Relaxed structures from a DFT study of interstitial vanadium (V, which isn't a vacancy) in Si (Fd-3m)

They can include metastable forms and reference structures, such as a clean host or a free molecule. Learned potentials proposed many of the starting structures, and made any amorphous part.

A periodic cell (Si256V, net moment 5 μB), relaxed in HSE06:
257
Lattice="-10.8781 10.8781 10.8781 10.8781 -10.8781 10.8781 10.8781 10.8781 -10.8781" pbc="T T T"
Si 10.876 8.161 -8.157
Si 8.159 10.878 -8.158
Si 9.51 12.237 -6.799
Si 6.798 14.95 -6.798
Si 6.872 9.443 -6.725
Si 5.44 5.44 -5.441
Si 8.207 8.11 -5.39
Si 5.438 10.878 -5.438
Si 10.876 10.877 -5.441
Si 4.081 4.08 -4.08
Si 9.52 4.075 -4.077
Si 14.959 4.077 -4.077
Si 6.796 6.782 -4.062
Si 12.241 6.796 -4.077
Si 9.535 9.521 -4.062
Si 6.798 12.237 -4.087
Si 4.081 14.974 -4.062
Si 5.439 2.719 -2.719
Si 10.879 2.717 -2.717
Si 16.318 2.716 -2.718
Si 2.722 5.441 -2.721
Si 8.162 5.428 -2.708
Si 13.6 5.437 -2.717
Si 5.44 8.161 -2.721
Si 10.889 8.154 -2.708
Si 2.722 10.879 -2.72
Si 8.155 10.877 -2.72
Si 5.437 13.594 -2.72
Si 2.715 16.328 -2.708
Si 4.079 1.36 -1.359
Si 9.519 1.358 -1.358
Si 14.957 1.359 -1.351
Si 1.363 4.081 -1.361
Si 6.798 4.073 -1.353
Si 12.238 4.079 -1.359
Si 4.081 6.801 -1.361
Si 9.52 6.796 -1.355
Si 1.361 9.52 -1.36
Si 6.799 9.518 -1.359
Si 4.078 12.238 -1.359
Si 9.516 12.236 -1.361
Si 1.357 14.959 -1.355
Si 6.797 14.955 -1.361
Si -0.002 0.001 0.003
Si 5.439 0 0.001
Si 10.879 -0.001 0.003
Si 16.316 0 0
Si 2.719 2.72 0
Si 8.159 2.716 0.004
Si 13.597 2.72 0
Si 0.01 5.449 -0.003
Si 5.439 5.439 0
Si 10.879 5.437 0.003
Si 2.723 8.162 -0.001
Si 8.158 8.158 0.001
Si 0 10.878 0
Si 5.439 10.878 0
Si 2.719 13.598 0.001
Si 8.154 13.594 -0.001
Si -0.002 16.319 0.003
Si 17.75 1.434 1.287
Si 4.079 -1.359 1.362
Si 9.517 -1.361 1.36
Si 20.388 -1.359 1.361
Si 1.36 1.36 1.36
Si 6.798 1.358 1.362
Si 12.245 1.359 1.36
Si -1.344 4.096 1.363
Si 4.079 4.079 1.36
Si 9.519 4.077 1.362
Si 14.957 4.072 1.36
Si 1.365 6.805 1.36
Si 6.798 6.798 1.36
Si 12.239 6.797 1.362
Si -1.36 9.518 1.36
Si 4.08 9.52 1.36
Si 9.518 9.518 1.36
Si 1.359 12.238 1.36
Si 6.797 12.236 1.36
Si -1.362 14.958 1.362
Si 4.079 14.958 1.36
Si 1.358 17.679 1.362
Si 5.439 -2.72 2.72
Si 10.879 -2.717 2.719
Si 16.317 -2.722 2.72
Si 2.719 0 2.72
Si 8.159 0 2.72
Si 13.596 0 2.72
V 16.316 -0.001 2.72
Si -0.002 2.716 2.719
Si 5.439 2.719 2.72
Si 10.879 2.716 2.721
Si 16.317 2.721 2.72
Si 2.719 5.438 2.72
Si 8.158 5.439 2.72
Si 13.6 5.438 2.721
Si -0.001 8.158 2.72
Si 5.438 8.158 2.72
Si 10.878 8.158 2.72
Si -2.72 10.878 2.72
Si 2.719 10.878 2.72
Si 8.158 10.878 2.72
Si -0.001 13.598 2.72
Si 5.438 13.598 2.72
Si -2.723 16.318 2.721
Si 2.719 16.317 2.72
Si 4.079 -4.08 4.08
Si 9.519 -4.078 4.078
Si 14.957 -4.072 4.08
Si 1.36 -1.361 4.08
Si 6.798 -1.359 4.078
Si 12.245 -1.36 4.08
Si 4.079 1.358 4.078
Si 9.517 1.36 4.08
Si 1.358 4.077 4.078
Si 6.798 4.079 4.08
Si 12.221 4.096 4.077
Si -1.362 6.797 4.078
Si 4.079 6.798 4.08
Si 9.512 6.805 4.08
Si 1.359 9.518 4.08
Si 6.797 9.52 4.08
Si -1.36 12.238 4.08
Si 4.08 12.236 4.08
Si -4.079 14.957 4.08
Si 1.365 14.951 4.08
Si -1.343 17.66 4.077
Si 14.883 1.435 4.154
Si 5.439 -5.44 5.44
Si 10.879 -5.438 5.437
Si 2.72 -2.72 5.44
Si 8.159 -2.716 5.436
Si 13.597 -2.72 5.44
Si 5.439 0 5.439
Si 10.879 0.001 5.437
Si -2.72 2.719 5.44
Si 2.718 2.715 5.436
Si 8.158 2.72 5.44
Si -0.002 5.437 5.437
Si 5.438 5.439 5.44
Si 10.867 5.45 5.443
Si 16.315 5.438 5.437
Si -2.724 8.157 5.436
Si 2.718 8.158 5.439
Si 8.154 8.162 5.441
Si -5.44 10.878 5.44
Si 0 10.878 5.44
Si 5.438 10.878 5.44
Si -2.72 13.597 5.44
Si 2.723 13.594 5.441
Si 0.01 16.306 5.443
Si 13.548 2.768 5.489
Si 9.52 -6.797 6.795
Si 6.798 -4.073 6.793
Si 12.238 -4.079 6.799
Si 4.079 -1.36 6.8
Si 9.519 -1.358 6.798
Si 14.957 -1.359 6.792
Si 1.358 1.358 6.798
Si 6.798 1.36 6.8
Si 12.22 1.357 6.816
Si -1.361 4.078 6.799
Si 4.079 4.073 6.793
Si 9.514 4.081 6.801
Si -4.082 6.797 6.798
Si 1.357 6.796 6.795
Si 6.796 6.801 6.801
Si 12.235 6.803 6.801
Si -6.8 9.518 6.8
Si -1.366 9.518 6.793
Si 4.078 9.517 6.799
Si 9.516 9.52 6.801
Si -4.08 12.238 6.8
Si 1.361 12.236 6.8
Si 6.799 12.238 6.799
Si 8.162 -5.429 8.148
Si 2.715 5.428 8.148
Si -0.011 8.154 8.148
Si 5.439 -2.72 8.159
Si 10.879 -2.717 8.158
Si 2.719 0 8.159
Si 8.158 0 8.159
Si -0.002 2.717 8.158
Si 5.438 2.719 8.159
Si 10.867 2.723 8.17
Si -2.723 5.437 8.157
Si 8.155 5.441 8.161
Si -5.44 8.158 8.159
Si 5.437 8.161 8.16
Si 10.876 8.161 8.161
Si -8.159 10.878 8.159
Si -2.72 10.878 8.159
Si 2.721 10.877 8.16
Si 8.155 10.879 8.16
Si 6.795 -6.782 9.502
Si 4.081 -4.081 9.52
Si 9.52 -4.076 9.517
Si 1.365 -1.36 9.525
Si 6.798 -1.36 9.519
Si 4.079 1.359 9.519
Si 9.512 1.36 9.525
Si 1.357 4.075 9.517
Si 6.796 4.08 9.521
Si -6.799 6.805 9.525
Si -1.364 6.796 9.517
Si 4.081 6.782 9.502
Si 9.517 6.799 9.519
Si -9.52 9.52 9.521
Si -4.08 9.518 9.519
Si 1.342 9.521 9.502
Si 6.798 9.519 9.527
Si 8.207 -8.11 10.829
Si 2.67 8.11 10.829
Si 5.44 -5.44 10.881
Si 2.723 -2.721 10.882
Si 8.158 -2.719 10.878
Si -0.001 0 10.878
Si 5.438 0 10.879
Si 2.719 2.719 10.878
Si 8.154 2.72 10.882
Si -5.44 5.439 10.878
Si -0.011 5.428 10.875
Si 5.437 5.44 10.881
Si -8.16 8.162 10.882
Si -2.721 8.158 10.878
Si 8.158 8.158 10.879
Si 6.799 -4.079 12.238
Si 4.08 -1.36 12.24
Si 1.359 1.359 12.238
Si 6.797 1.36 12.24
Si -1.366 4.073 12.238
Si 4.078 4.079 12.238
Si -4.08 6.798 12.238
Si 1.343 6.782 12.241
Si 6.798 6.806 12.239
Si 4.004 9.443 12.164
Si 8.155 -5.441 13.597
Si 5.438 -2.72 13.598
Si 2.719 0 13.598
Si 0 2.719 13.598
Si 5.439 2.72 13.598
Si -2.72 5.439 13.598
Si 2.722 5.44 13.597
Si 4.078 -4.079 14.959
Si 1.359 -1.36 14.958
Si 6.797 -1.36 14.956
Si -1.36 1.36 14.958
Si 4.08 1.36 14.956
Si -4.08 4.079 14.958
Si 1.361 4.08 14.956
Si 2.719 -2.719 16.318
Si -0.001 0 16.318
Si -2.72 2.72 16.317
Si 2.723 2.721 16.314
Si 1.365 1.36 17.671
Si 0.01 2.723 19.027
Si -1.343 1.357 20.38

A periodic cell (Si256V, charge +2, net moment 3 μB), relaxed in DD-r2SCAN (8.5% exact exchange):
257
Lattice="-10.8755 10.8755 10.8755 10.8755 -10.8755 10.8755 10.8755 10.8755 -10.8755" pbc="T T T"
Si 9.5 6.789 -6.782
Si 6.788 9.5 -6.782
Si 8.145 8.146 -5.427
Si 9.512 4.075 -4.077
Si 6.787 6.788 -4.069
Si 12.222 6.779 -4.06
Si 9.5 9.501 -4.07
Si 6.778 12.223 -4.06
Si 10.875 2.718 -2.719
Si 8.158 5.436 -2.717
Si 13.598 5.428 -2.709
Si 5.435 8.159 -2.717
Si 10.877 8.157 -2.71
Si 2.717 10.876 -2.719
Si 8.156 10.878 -2.71
Si 5.428 13.599 -2.709
Si 9.516 1.359 -1.36
Si 14.949 1.362 -1.361
Si 6.799 4.077 -1.358
Si 12.231 4.075 -1.356
Si 4.076 6.8 -1.358
Si 9.512 6.796 -1.356
Si 1.358 9.517 -1.36
Si 6.795 9.513 -1.356
Si 4.074 12.232 -1.356
Si 1.362 14.95 -1.361
Si 2.774 2.775 -0.056
Si 5.446 0.002 0
Si 10.875 0 -0.001
Si 16.303 -0.002 0
Si 8.159 2.719 0
Si 13.591 2.717 0.002
Si 0.001 5.446 0
Si 5.446 5.447 -0.005
Si 10.875 5.438 0.001
Si 2.718 8.16 0
Si 8.157 8.158 0.002
Si -0.001 10.875 -0.001
Si 5.437 10.876 0.001
Si 2.716 13.592 0.002
Si 1.424 1.425 1.294
Si 17.664 1.375 1.344
Si 1.374 17.665 1.344
Si 9.518 -1.36 1.36
Si 14.946 -1.359 1.36
Si 6.803 1.359 1.36
Si 12.231 1.359 1.36
Si 4.096 4.097 1.372
Si 9.516 4.079 1.36
Si 14.949 4.08 1.357
Si 1.358 6.804 1.36
Si 6.8 6.801 1.363
Si 12.233 6.797 1.36
Si -1.361 9.518 1.36
Si 4.078 9.517 1.36
Si 9.515 9.516 1.362
Si 1.358 12.232 1.36
Si 6.796 12.234 1.36
Si -1.36 14.947 1.36
Si 4.079 14.95 1.357
Si 5.446 -2.719 2.721
Si 10.875 -2.72 2.719
Si 16.304 -2.719 2.717
V -0.001 0 2.719
Si 2.754 0 2.719
Si 8.161 0 2.719
Si 13.588 0 2.719
Si 18.996 0 2.719
Si 5.446 2.719 2.717
Si 10.874 2.72 2.719
Si 16.303 2.718 2.721
Si -0.001 2.754 2.719
Si -2.72 5.446 2.721
Si 2.718 5.447 2.717
Si 8.157 5.438 2.718
Si 13.592 5.437 2.72
Si -0.001 8.162 2.719
Si 5.437 8.158 2.718
Si 10.875 8.156 2.719
Si -2.721 10.875 2.719
Si 2.719 10.875 2.719
Si 8.155 10.876 2.719
Si -0.001 13.589 2.719
Si 5.437 13.593 2.72
Si 2.718 16.304 2.721
Si -0.001 18.996 2.719
Si 9.516 -4.079 4.078
Si 14.949 -4.08 4.082
Si 1.424 -1.425 4.144
Si 6.803 -1.359 4.078
Si 12.231 -1.36 4.078
Si -1.426 1.424 4.144
Si 4.085 1.375 4.094
Si 9.518 1.359 4.079
Si 14.946 1.359 4.078
Si 1.374 4.086 4.094
Si 6.8 4.08 4.082
Si 12.233 4.079 4.078
Si -1.36 6.804 4.078
Si 4.079 6.801 4.082
Si 9.516 6.797 4.078
Si -4.08 9.516 4.078
Si 1.358 9.519 4.078
Si 6.796 9.517 4.078
Si -1.361 12.232 4.079
Si 4.078 12.234 4.078
Si 1.358 14.947 4.078
Si -4.081 14.95 4.082
Si 10.875 -5.438 5.437
Si 8.159 -2.72 5.438
Si 13.591 -2.717 5.436
Si 5.446 -0.002 5.438
Si 10.875 0 5.439
Si 16.303 0.002 5.438
Si 2.728 2.729 5.448
Si 8.158 2.717 5.436
Si 13.59 2.719 5.439
Si -0.003 5.446 5.438
Si 5.438 5.439 5.436
Si 10.874 5.438 5.437
Si -2.72 8.16 5.438
Si 2.716 8.159 5.436
Si 8.155 8.156 5.434
Si -5.439 10.876 5.437
Si -0.001 10.875 5.439
Si 5.437 10.875 5.437
Si -2.718 13.592 5.436
Si 2.718 13.591 5.438
Si 0.001 16.304 5.438
Si 2.774 -2.775 5.494
Si -0.001 0 5.474
Si -2.776 2.775 5.494
Si 9.512 -6.796 6.794
Si 6.799 -4.077 6.796
Si 12.231 -4.075 6.794
Si 9.516 -1.359 6.798
Si 14.949 -1.363 6.799
Si 4.096 -1.347 6.816
Si 1.374 1.375 6.805
Si 6.8 1.362 6.799
Si 12.233 1.359 6.798
Si -1.348 4.097 6.816
Si 4.087 4.088 6.807
Si 9.518 4.075 6.794
Si 14.95 4.077 6.796
Si -4.078 6.8 6.796
Si 1.362 6.801 6.799
Si 6.798 6.799 6.795
Si 12.237 6.796 6.794
Si -1.36 9.517 6.798
Si 4.074 9.519 6.794
Si 9.516 9.517 6.79
Si -4.076 12.232 6.794
Si 1.358 12.234 6.798
Si 6.795 12.238 6.794
Si 4.076 14.951 6.796
Si 13.599 -5.429 8.147
Si 8.15 5.428 8.147
Si 5.427 8.151 8.148
Si 10.873 8.157 8.148
Si 8.156 10.873 8.148
Si -5.43 13.599 8.148
Si 8.158 -5.436 8.155
Si 5.446 -2.724 8.166
Si 10.875 -2.718 8.157
Si 2.718 -0.002 8.166
Si 8.157 -0.001 8.157
Si -0.003 2.718 8.166
Si 5.439 2.717 8.159
Si 10.874 2.718 8.157
Si -2.725 5.447 8.166
Si 2.716 5.439 8.159
Si 13.592 5.436 8.155
Si -5.437 8.159 8.155
Si -0.002 8.158 8.157
Si -2.719 10.876 8.157
Si 2.717 10.874 8.157
Si 5.435 13.592 8.155
Si 9.5 -9.501 9.508
Si 6.787 -6.788 9.507
Si 12.222 -6.779 9.498
Si 4.076 -4.077 9.519
Si 9.512 -4.075 9.515
Si 1.358 -1.359 9.523
Si 6.8 -1.356 9.52
Si -1.36 1.359 9.523
Si 4.079 1.362 9.52
Si 9.516 1.359 9.516
Si -4.078 4.077 9.519
Si 1.362 4.08 9.52
Si 6.798 4.075 9.518
Si -6.789 6.788 9.507
Si -1.357 6.801 9.52
Si 4.075 6.799 9.518
Si 9.527 6.779 9.498
Si -9.502 9.501 9.508
Si -4.076 9.513 9.515
Si 1.358 9.517 9.516
Si 6.778 9.528 9.498
Si -6.78 12.223 9.498
Si 8.1 8.1 10.82
Si 8.145 -8.146 10.865
Si 5.435 -5.436 10.878
Si 2.718 -2.72 10.879
Si 8.157 -2.717 10.877
Si -0.001 0 10.881
Si 5.437 -0.001 10.877
Si -2.72 2.719 10.879
Si 2.716 2.717 10.878
Si 8.155 2.715 10.875
Si -5.437 5.436 10.878
Si -0.002 5.437 10.877
Si 5.428 5.428 10.871
Si 10.873 5.429 10.876
Si -8.147 8.146 10.865
Si -2.718 8.158 10.877
Si 2.714 8.156 10.875
Si 9.5 -6.79 12.22
Si 6.795 -4.075 12.232
Si 4.078 -1.359 12.236
Si 1.358 1.359 12.238
Si 6.796 1.359 12.236
Si -1.36 4.079 12.236
Si 4.074 4.075 12.238
Si -4.076 6.796 12.232
Si 1.358 6.797 12.236
Si 6.778 6.779 12.247
Si -6.79 9.501 12.22
Si 9.45 9.451 12.17
Si 5.437 -2.718 13.595
Si 2.719 0 13.595
Si -0.001 2.72 13.595
Si 5.437 2.718 13.594
Si -2.719 5.438 13.595
Si 2.717 5.438 13.594
Si 8.156 5.429 13.593
Si 6.778 -6.779 14.942
Si -6.78 6.779 14.942
Si 4.074 -4.075 14.951
Si 1.358 -1.36 14.951
Si -1.36 1.359 14.951
Si 4.078 1.359 14.953
Si -4.076 4.075 14.951
Si 1.358 4.079 14.953
Si 5.428 -5.429 16.319
Si 2.716 -2.717 16.311
Si -0.001 0 16.308
Si -2.718 2.717 16.311
Si 2.718 2.719 16.31
Si -5.429 5.428 16.319
Si 5.435 5.436 16.311
Si 4.079 -1.363 17.669
Si 1.358 1.359 17.666
Si 4.076 4.077 17.67
Si 2.718 0.002 19.023
Si 0.001 2.718 19.024
Si -0.001 0 21.716

A periodic cell (Si256V, charge +1, net moment 4 μB), relaxed in DD-r2SCAN (8.5% exact exchange):
257
Lattice="-10.8755 10.8755 10.8755 10.8755 -10.8755 10.8755 10.8755 10.8755 -10.8755" pbc="T T T"
Si 9.515 9.516 -9.516
Si 10.875 8.158 -8.157
Si 8.155 10.875 -8.157
Si 9.518 6.798 -6.8
Si 6.796 9.516 -6.797
Si 9.514 12.233 -6.796
Si 10.874 5.439 -5.438
Si 8.161 8.159 -5.442
Si 5.437 10.877 -5.438
Si 8.156 13.591 -5.436
Si 9.517 4.079 -4.079
Si 14.956 4.088 -4.067
Si 6.806 6.794 -4.089
Si 12.235 6.797 -4.079
Si 9.515 9.516 -4.077
Si 6.797 12.233 -4.077
Si 4.075 14.954 -4.077
Si 10.873 2.72 -2.717
Si 16.312 2.719 -2.715
Si 8.159 5.438 -2.72
Si 13.592 5.443 -2.713
Si 5.455 8.164 -2.735
Si 10.875 8.157 -2.719
Si 2.731 10.888 -2.718
Si 8.157 10.876 -2.717
Si 5.442 13.599 -2.722
Si 2.719 16.314 -2.717
Si 9.517 1.357 -1.359
Si 14.953 1.359 -1.358
Si 1.359 4.075 -1.356
Si 6.805 4.07 -1.365
Si 12.234 4.078 -1.358
Si 17.671 4.077 -1.356
Si 4.128 6.747 -1.412
Si 9.518 6.797 -1.36
Si 6.799 9.515 -1.356
Si 4.085 12.243 -1.358
Si 9.516 12.232 -1.356
Si 1.358 14.957 -1.356
Si 4.075 17.674 -1.356
Si 2.786 8.089 -0.068
Si 0 -0.001 0.001
Si 5.437 0 0.001
Si 10.875 0 0.001
Si 16.312 -0.001 0.001
Si 2.718 2.714 0
Si 8.159 2.715 0.002
Si 13.592 2.718 0.001
Si 19.03 2.716 0
Si 5.454 5.421 0.008
Si 10.875 5.437 0.001
Si 16.309 5.436 0
Si 8.16 8.157 0
Si 5.44 10.884 -0.002
Si 2.726 13.598 -0.002
Si -0.001 16.318 0
Si 4.078 -1.359 1.36
Si 9.515 -1.359 1.36
Si 14.953 -1.359 1.36
Si 1.358 1.357 1.36
Si 6.797 1.358 1.359
Si 12.234 1.359 1.36
Si 17.671 1.358 1.36
Si -1.361 4.071 1.362
Si 4.078 4.071 1.358
Si 9.517 4.077 1.359
Si 14.951 4.077 1.36
Si 1.358 6.778 1.36
Si 6.803 6.796 1.358
Si 12.234 6.797 1.36
V 1.358 9.516 1.36
Si 4.096 9.516 1.36
Si 9.518 9.516 1.36
Si 6.803 12.236 1.362
Si 1.358 12.254 1.36
Si 4.078 14.961 1.362
Si 1.358 17.676 1.36
Si 5.437 -2.719 2.719
Si 10.875 -2.718 2.718
Si 16.312 -2.718 2.719
Si 2.717 -0.001 2.719
Si 8.156 -0.001 2.719
Si 13.593 0 2.718
Si -0.001 2.714 2.72
Si 5.438 2.716 2.72
Si 10.875 2.718 2.719
Si 16.309 2.715 2.718
Si 2.726 5.434 2.722
Si 8.159 5.436 2.72
Si 13.593 5.437 2.719
Si 5.44 8.148 2.722
Si 10.876 8.158 2.719
Si -2.723 10.884 2.722
Si 8.16 10.876 2.72
Si -0.01 13.598 2.722
Si 5.454 13.611 2.711
Si -2.721 16.316 2.72
Si 2.718 16.318 2.72
Si -0.069 8.089 2.788
Si 2.785 10.943 2.788
Si 4.078 -4.076 4.08
Si 9.517 -4.076 4.079
Si 14.953 -4.078 4.077
Si 1.358 -1.359 4.08
Si 6.796 -1.359 4.078
Si 12.234 -1.359 4.077
Si 4.075 1.358 4.076
Si 9.515 1.359 4.077
Si 14.951 1.357 4.079
Si 1.358 4.075 4.076
Si 6.797 4.077 4.076
Si 12.234 4.078 4.078
Si 17.663 4.07 4.084
Si -1.411 6.747 4.132
Si 4.085 6.789 4.078
Si 9.516 6.8 4.076
Si 14.95 6.797 4.08
Si 1.358 9.516 4.108
Si 6.799 9.517 4.076
Si -1.368 12.243 4.078
Si 4.128 12.285 4.131
Si 1.359 14.957 4.076
Si 5.436 -5.435 5.439
Si 10.873 -5.439 5.437
Si 2.718 -2.718 5.439
Si 8.155 -2.72 5.437
Si 13.593 -2.718 5.436
Si -0.001 -0.001 5.439
Si 5.432 -0.002 5.433
Si 10.875 -0.001 5.436
Si 2.719 2.718 5.437
Si 8.156 2.719 5.435
Si 13.595 2.72 5.437
Si 5.442 5.433 5.441
Si 10.876 5.443 5.433
Si 16.309 5.438 5.439
Si 2.731 8.144 5.438
Si 8.157 8.156 5.437
Si -0.014 10.888 5.438
Si -2.725 13.599 5.441
Si 0.006 5.42 5.455
Si -2.738 8.164 5.455
Si 5.455 10.868 5.455
Si 2.71 13.612 5.455
Si 9.517 -6.798 6.799
Si 6.796 -4.076 6.799
Si 12.234 -4.078 6.794
Si 4.077 -1.359 6.798
Si 9.515 -1.359 6.794
Si 14.952 -1.36 6.794
Si 1.358 1.359 6.797
Si 6.787 1.363 6.787
Si 12.233 1.359 6.794
Si -1.364 4.069 6.809
Si 4.075 4.078 6.797
Si 9.511 4.088 6.787
Si -4.089 6.794 6.809
Si 1.358 6.798 6.801
Si 6.797 6.799 6.797
Si 12.233 6.797 6.798
Si -6.798 9.516 6.797
Si -1.36 9.516 6.801
Si 4.077 9.517 6.801
Si 9.515 9.517 6.797
Si -4.08 12.233 6.797
Si 1.359 12.235 6.801
Si 6.806 12.239 6.809
Si 13.586 -5.456 8.14
Si 8.138 -0.007 8.14
Si 10.882 2.737 8.14
Si 10.874 -8.158 8.158
Si 8.151 -5.443 8.154
Si 5.436 -2.72 8.158
Si 10.862 -2.732 8.157
Si 2.717 0 8.156
Si 0.001 2.714 8.162
Si 5.434 2.718 8.156
Si -2.72 5.438 8.161
Si 2.719 5.437 8.158
Si 8.156 5.441 8.156
Si -5.444 8.159 8.162
Si 0 8.157 8.16
Si 5.437 8.155 8.158
Si 10.874 8.157 8.156
Si -8.158 10.875 8.156
Si -2.721 10.877 8.158
Si 2.717 10.875 8.16
Si 8.161 10.874 8.162
Si -5.439 13.591 8.156
Si 9.518 -9.517 9.52
Si 4.076 -4.076 9.52
Si 9.507 -4.086 9.517
Si 1.358 -1.359 9.516
Si 6.793 -1.359 9.519
Si 12.234 -1.359 9.487
Si 4.075 1.36 9.516
Si 9.465 1.41 9.464
Si -4.078 4.079 9.519
Si 1.358 4.078 9.517
Si 6.788 4.087 9.511
Si -1.36 6.798 9.518
Si 4.075 6.799 9.517
Si 9.514 6.8 9.516
Si -9.517 9.516 9.516
Si -4.079 9.516 9.517
Si 1.358 9.516 9.519
Si 6.796 9.516 9.517
Si -6.798 12.233 9.516
Si 10.807 0.068 10.807
Si 10.866 -5.441 10.873
Si 2.716 -2.718 10.877
Si 8.152 -2.728 10.873
Si 0 -0.001 10.877
Si 5.432 0 10.876
Si -2.717 2.721 10.876
Si 2.718 2.719 10.876
Si 8.139 2.736 10.884
Si -5.437 5.441 10.876
Si 0 5.438 10.876
Si 5.433 5.442 10.877
Si -8.159 8.158 10.877
Si -2.719 8.158 10.876
Si 2.717 8.157 10.877
Si 8.155 8.157 10.876
Si 6.789 -4.079 12.238
Si 4.074 -1.359 12.235
Si 9.496 -1.359 12.235
Si 1.358 1.36 12.235
Si 6.789 1.36 12.233
Si -1.359 4.079 12.236
Si 4.076 4.079 12.235
Si 9.514 4.086 12.233
Si -4.078 6.799 12.236
Si 1.358 6.798 12.235
Si 6.795 6.799 12.235
Si 8.139 -5.455 13.587
Si 5.432 -2.719 13.595
Si 2.716 -0.001 13.594
Si -0.001 2.719 13.594
Si 5.434 2.72 13.595
Si -2.716 5.442 13.594
Si 2.717 5.438 13.595
Si 1.358 -1.359 14.955
Si 6.793 -1.36 14.952
Si -1.358 1.36 14.955
Si 4.076 1.357 14.951
Si -4.071 4.087 14.96
Si 1.359 4.078 14.954
Si 6.795 4.079 14.952
Si 2.717 -2.719 16.315
Si 0 0 16.315
Si 5.436 0.001 16.313
Si -2.717 2.718 16.315
Si 2.716 2.714 16.309
Si 5.436 5.438 16.31
Si 1.359 1.359 17.674
Si 4.081 4.069 17.662
